Relaxed structures: Fd-3m Lu2Ti2O7(100) on Fm-3m SrPo(100)

1 cell of Lu2Ti2O7(100) on 2 of SrPo(100), with [01-1] along [001]; the film is strained by −3.0% and −3.0% in the plane and +2.1% along its normal. The learned potential PET-MAD placed the film on the substrate, for up to three pairs of terminations. DFT then relaxed up to 6 Å on each side of the interface, with the rest of the substrate held and the rest of the film rigid, and the same atoms of each slab alone.

The interface (16 Lu, 56 O, 12 Po, 12 Sr and 16 Ti atoms), relaxed in r2SCAN+rVV10:
112
Lattice="4.8193 4.8193 0 -4.8193 4.8193 0 0 0 56" pbc="T T F"
Po -0.01 4.826 7.26
Po 4.81 4.826 7.26
Sr -2.418 2.418 7.381
Sr 2.401 2.418 7.381
Sr -0.002 0.007 10.672
Po -2.414 2.414 10.699
Po 2.405 2.414 10.699
Sr -0.001 4.826 10.672
Po 0 0 14.07
Sr -2.41 2.41 14.07
Sr 2.41 2.41 14.07
Po 0 4.819 14.07
Sr 0 0 17.478
Po -2.41 2.41 17.478
Po 2.41 2.41 17.478
Sr 0 4.819 17.478
Po -0.043 4.844 20.836
Sr 2.402 2.468 20.886
Po -4.763 4.817 20.891
Sr 2.427 7.191 20.923
Po 2.372 2.689 24.236
Sr -0.128 4.932 24.213
Sr -4.575 4.861 24.359
Po 2.509 7.035 24.413
O -0.64 5.818 26.391
O -3.458 4.415 26.478
Ti -2.082 5.19 27.359
Lu 0.85 7.198 27.402
O -2.3 3.615 28.576
O -2.904 6.231 28.631
O -0.363 5.662 28.786
O -0.251 8.351 28.762
O 2.237 5.874 28.951
O 0.129 3.174 29.628
Ti -1.516 2.402 29.777
Ti 0.869 4.847 29.796
Lu -3.811 4.709 29.933
Lu -1.427 7.13 29.97
O -0.612 1.175 31.101
O -2.441 3.19 31.18
O 2.121 3.904 31.15
O 0.135 5.737 31.282
O -2.628 5.908 31.309
O -0.176 8.323 31.618
Ti 3.366 4.75 32.335
Lu 1.047 2.264 32.549
Ti 1.005 7.11 32.462
Lu -1.486 4.803 32.618
O 2.203 5.933 33.322
O -0.215 0.717 33.726
O -3.018 3.532 33.71
O -0.207 3.523 33.717
O 2.603 3.514 33.709
O -0.195 6.33 33.726
O -2.614 5.934 34.112
Lu -1.415 2.317 34.986
Ti -3.821 4.729 34.984
Lu 0.997 4.726 34.987
Ti -1.41 7.138 34.986
O -0.205 8.344 35.86
O 2.194 3.122 36.247
O -2.604 3.925 36.246
O 0.189 1.102 36.264
O -0.604 5.943 36.262
O 2.202 5.932 36.256
O -0.207 3.521 36.652
Ti 0.996 2.316 37.523
Ti -1.411 4.73 37.524
Lu 3.406 4.727 37.525
Lu 1 7.14 37.523
O -2.616 5.933 38.397
O -0.195 1.511 38.802
O -2.217 3.514 38.785
O 1.801 3.532 38.785
O -0.215 5.536 38.802
O -0.207 8.342 38.793
O 2.206 5.934 39.188
Ti -1.41 2.319 40.062
Lu -3.822 4.726 40.062
Ti 0.999 4.729 40.06
Lu -1.415 7.137 40.062
O -0.205 3.525 40.935
O -0.604 1.124 41.337
O -2.626 3.122 41.322
O 2.215 3.925 41.321
O -2.617 5.932 41.331
O 0.189 5.922 41.339
O -0.207 8.341 41.728
Lu 0.93 2.396 42.455
Lu -1.378 4.685 42.549
Ti 3.441 4.701 42.59
Ti 0.981 7.144 42.725
O 2.235 5.897 43.411
O -0.031 0.741 43.822
O 2.578 3.348 43.814
O -0.195 3.512 43.788
O -3.022 3.578 43.918
O -0.266 6.338 43.921
Lu -1.415 2.358 45.17
Lu 0.949 4.734 45.175
Ti -3.948 4.833 45.278
Ti -1.521 7.268 45.275
O -2.256 5.574 45.363
O -0.121 8.254 46.092
O 2.107 6.028 46.349
O 0.123 1.246 46.375
O 2.061 3.193 46.367
O -0.519 3.827 46.538
Lu 3.192 4.946 47.741
Ti 0.465 2.846 47.788
O -0.604 1.739 48.718
O 1.577 3.913 48.716

The strained slab of Fd-3m Lu2Ti2O7(100) alone (16 Lu, 56 O and 16 Ti atoms), relaxed in r2SCAN+rVV10:
88
Lattice="4.8193 4.8193 0 -4.8193 4.8193 0 0 0 35.84" pbc="T T F"
O -3.07 4.213 6.779
O -0.887 6.396 6.779
Ti -1.98 5.306 7.698
Lu 0.746 7.399 7.729
O -2.926 6.25 8.998
O -2.326 3.672 9.096
O -0.348 5.653 9.097
O -0.297 8.443 9.165
O 2.278 5.867 9.382
O 0.137 3.19 10.049
Ti -1.539 2.444 10.168
Ti 0.88 4.867 10.168
Lu -3.807 4.76 10.323
Lu -1.437 7.135 10.322
O -0.6 1.2 11.542
O 2.124 3.928 11.538
O -2.449 3.186 11.636
O 0.14 5.778 11.638
O -2.613 5.939 11.698
O -0.187 8.331 12.037
Ti 3.368 4.772 12.713
Ti 1.015 7.134 12.844
Lu 1.034 2.286 12.927
Lu -1.49 4.824 13.009
O 2.193 5.951 13.717
O -0.224 0.735 14.122
O -0.216 3.541 14.113
O 2.593 3.533 14.104
O -3.028 3.551 14.105
O -0.205 6.349 14.122
O -2.623 5.952 14.508
Lu -1.424 2.336 15.382
Ti -3.83 4.748 15.38
Lu 0.988 4.745 15.382
Ti -1.419 7.157 15.382
O -0.215 8.362 16.255
O 2.184 3.14 16.642
O -2.614 3.943 16.641
O 0.18 1.121 16.659
O -0.614 5.962 16.657
O 2.192 5.95 16.651
O -0.216 3.54 17.048
Ti 0.986 2.334 17.919
Ti -1.42 4.748 17.919
Lu 3.397 4.745 17.92
Lu 0.991 7.159 17.919
O -2.626 5.951 18.793
O -0.205 1.53 19.197
O -2.226 3.533 19.18
O 1.791 3.551 19.181
O -0.224 5.555 19.197
O -0.216 8.36 19.188
O 2.196 5.952 19.583
Ti -1.419 2.338 20.457
Lu -3.831 4.745 20.458
Ti 0.989 4.748 20.455
Lu -1.424 7.155 20.457
O -0.215 3.543 21.331
O -0.614 1.143 21.733
O -2.635 3.14 21.718
O 2.205 3.943 21.717
O 0.18 5.94 21.735
O -2.627 5.95 21.727
O -0.216 8.359 22.123
Lu 0.921 2.415 22.851
Lu -1.387 4.704 22.945
Ti 3.432 4.719 22.985
Ti 0.972 7.162 23.12
O 2.225 5.915 23.806
O -0.041 0.76 24.217
O 2.568 3.367 24.209
O -0.204 3.53 24.183
O -3.032 3.596 24.313
O -0.276 6.357 24.316
Lu -1.425 2.377 25.566
Lu 0.939 4.753 25.571
Ti -3.957 4.852 25.673
Ti -1.53 7.287 25.671
O -2.266 5.592 25.759
O -0.131 8.272 26.488
O 2.097 6.046 26.745
O 0.114 1.265 26.771
O 2.051 3.211 26.762
O -0.528 3.845 26.934
Lu 3.182 4.964 28.137
Ti 0.455 2.865 28.183
O -0.614 1.758 29.114
O 1.568 3.932 29.112

The interface (16 Lu, 56 O, 12 Po, 12 Sr and 16 Ti atoms), relaxed in r2SCAN+rVV10:
112
Lattice="4.8193 4.8193 0 -4.8193 4.8193 0 0 0 56" pbc="T T F"
Po -0.01 4.826 7.439
Po 4.81 4.826 7.439
Sr -2.418 2.418 7.56
Sr 2.401 2.418 7.56
Sr -0.002 0.007 10.851
Po -2.414 2.414 10.878
Po 2.405 2.414 10.878
Sr -0.001 4.826 10.851
Po 0 0 14.249
Sr -2.41 2.41 14.249
Sr 2.41 2.41 14.249
Po 0 4.819 14.249
Sr 0 0 17.657
Po -2.41 2.41 17.657
Po 2.41 2.41 17.657
Sr 0 4.819 17.657
Po -0.022 4.781 20.924
Sr -2.373 7.234 21.11
Sr 2.364 7.203 21.067
Po 0.015 0.03 21.193
Sr -0.047 4.579 24.164
Po -2.296 7.259 24.505
Po 2.252 7.039 24.732
Sr -4.726 4.885 24.868
O -0.624 4.745 26.382
Ti -2.083 4.016 27.245
O -3.749 4.647 27.184
Lu 0.304 6.229 27.579
O 2.324 7.234 28.214
O -0.695 7.658 28.7
O -1.441 4.86 28.773
O 0.526 2.087 28.975
O 1.252 5.084 29.076
Lu -4.532 4.617 29.326
Ti 0.097 3.689 29.773
Ti 2.398 6.454 29.916
Lu -2.024 6.658 30.019
O 3.433 5.114 30.746
O -1.164 2.782 30.902
O 1.227 7.314 30.929
O -3.414 5.274 31.031
O 1.349 3.266 31.103
O -0.61 5.207 31.114
O -1.124 7.597 31.751
Lu -2.264 4.064 32.346
Ti 2.6 4.092 32.347
Ti 0.148 6.383 32.334
Lu 0.246 1.668 32.376
O 1.388 5.271 33.215
O -1.021 2.861 33.61
O 1.788 2.853 33.602
O 3.79 4.875 33.619
O -1.01 5.669 33.619
O 0.986 7.69 33.603
O -3.428 5.272 34.005
Lu 0.183 4.065 34.88
Ti -2.224 6.477 34.879
Lu 2.59 6.475 34.879
Ti 0.184 8.887 34.877
O -1.02 7.682 35.753
O 1.379 2.46 36.14
O 1.387 5.27 36.149
O 1.4 8.083 36.139
O -1.419 5.282 36.155
O 4.194 5.26 36.157
O -1.022 2.86 36.545
Ti 0.181 1.654 37.416
Ti -2.225 4.068 37.417
Lu 2.592 4.065 37.418
Lu 0.185 6.479 37.416
O -3.431 5.271 38.29
O 0.986 2.871 38.678
O -1.03 4.875 38.694
O 3.809 5.669 38.694
O -1.021 7.68 38.686
O 1.788 7.672 38.677
O 1.391 5.272 39.08
Ti 0.184 4.068 39.953
Lu -2.229 6.475 39.955
Ti 2.595 6.477 39.955
Lu 0.183 8.884 39.955
O -1.02 2.863 40.828
O 1.4 3.263 41.214
O -3.432 5.27 41.224
O -0.626 5.26 41.232
O 3.401 5.282 41.23
O 1.379 7.28 41.215
O -1.022 7.679 41.621
Lu 0.078 1.673 42.419
Ti 2.653 4.039 42.547
Lu -2.165 4.089 42.459
Ti 0.239 6.544 42.513
O 1.344 5.215 43.093
O 3.968 4.848 43.617
O -0.854 3.023 43.841
O -3.275 5.589 43.75
O 1.219 7.742 43.803
O -0.795 5.865 44.116
O 2.044 3.084 44.209
Ti 0.409 9.117 44.865
Lu 0.51 4.368 45.026
Ti -2.211 6.373 45.152
Lu -2.103 2.419 45.499
O -2.756 4.581 45.866
O -0.51 7.868 45.866
O -0.397 0.916 45.984
O 1.774 5.479 46.303
O -0.544 3.331 46.79
O 2.064 2.335 46.991
Lu 3.212 4.268 47.206
Ti 0.299 1.857 47.401
O -0.495 0.742 48.545

The strained slab of Fd-3m Lu2Ti2O7(100) alone (16 Lu, 56 O and 16 Ti atoms), relaxed in r2SCAN+rVV10:
88
Lattice="4.8193 4.8193 0 -4.8193 4.8193 0 0 0 35.84" pbc="T T F"
O -1.361 4.809 6.839
Ti -2.471 3.989 7.973
Lu -0.049 5.865 8.167
O 1.877 7.038 8.387
O -3.93 4.831 8.618
O -1.222 7.28 9.113
O -1.518 4.659 9.388
O -0.328 2.193 9.499
O 1.171 4.785 9.491
Lu -2.99 6.358 9.898
Ti 2.68 6.469 10.206
Lu -0.113 8.564 10.353
Ti -0.07 3.84 10.485
O 3.206 5.049 11.231
O 1.154 7.032 11.151
O -3.606 5.106 11.527
O -1.35 2.715 11.605
O 1.308 3.024 11.55
O -0.637 5.112 11.735
O -0.977 7.736 12.248
Ti 2.505 4.017 12.822
Ti 0.193 6.422 12.792
Lu 0.15 1.604 12.893
Lu -2.245 4.181 12.938
O 1.374 5.274 13.717
O -1.036 2.864 14.112
O 1.773 2.856 14.104
O 3.775 4.878 14.121
O -1.025 5.672 14.121
O 0.972 7.693 14.105
O -3.443 5.275 14.507
Lu 0.168 4.068 15.382
Ti -2.239 6.48 15.382
Lu 2.575 6.478 15.381
Ti 0.169 8.89 15.38
O -1.035 7.686 16.255
O 1.364 2.463 16.642
O 1.386 8.086 16.641
O -1.433 5.285 16.657
O 1.373 5.273 16.651
O 4.179 5.263 16.659
O -1.036 2.863 17.047
Ti 0.166 1.657 17.918
Ti -2.24 4.072 17.919
Lu 2.577 4.068 17.92
Lu 0.171 6.482 17.918
O -3.446 5.274 18.792
O 0.972 2.874 19.181
O -1.044 4.878 19.197
O 3.795 5.672 19.197
O -1.036 7.684 19.188
O 1.773 7.675 19.18
O 1.377 5.275 19.583
Ti 0.169 4.071 20.455
Lu -2.244 6.478 20.457
Ti 2.58 6.48 20.457
Lu 0.168 8.887 20.458
O -1.035 2.866 21.33
O 1.386 3.266 21.716
O -3.447 5.273 21.726
O -0.64 5.263 21.735
O 3.386 5.285 21.733
O 1.365 7.283 21.717
O -1.036 7.682 22.123
Lu 0.063 1.676 22.921
Ti 2.638 4.042 23.049
Lu -2.18 4.092 22.961
Ti 0.225 6.547 23.015
O 1.329 5.219 23.596
O 3.953 4.851 24.119
O -0.869 3.027 24.343
O -3.29 5.592 24.253
O 1.204 7.745 24.305
O -0.81 5.868 24.618
O 2.03 3.087 24.711
Ti 0.394 9.12 25.367
Lu 0.495 4.371 25.528
Ti -2.226 6.376 25.654
Lu -2.118 2.422 26.001
O -2.77 4.584 26.369
O -0.524 7.871 26.369
O -0.412 0.919 26.486
O 1.76 5.482 26.806
O -0.558 3.334 27.293
O 2.049 2.338 27.494
Lu 3.197 4.271 27.708
Ti 0.285 1.86 27.904
O -0.509 0.745 29.047
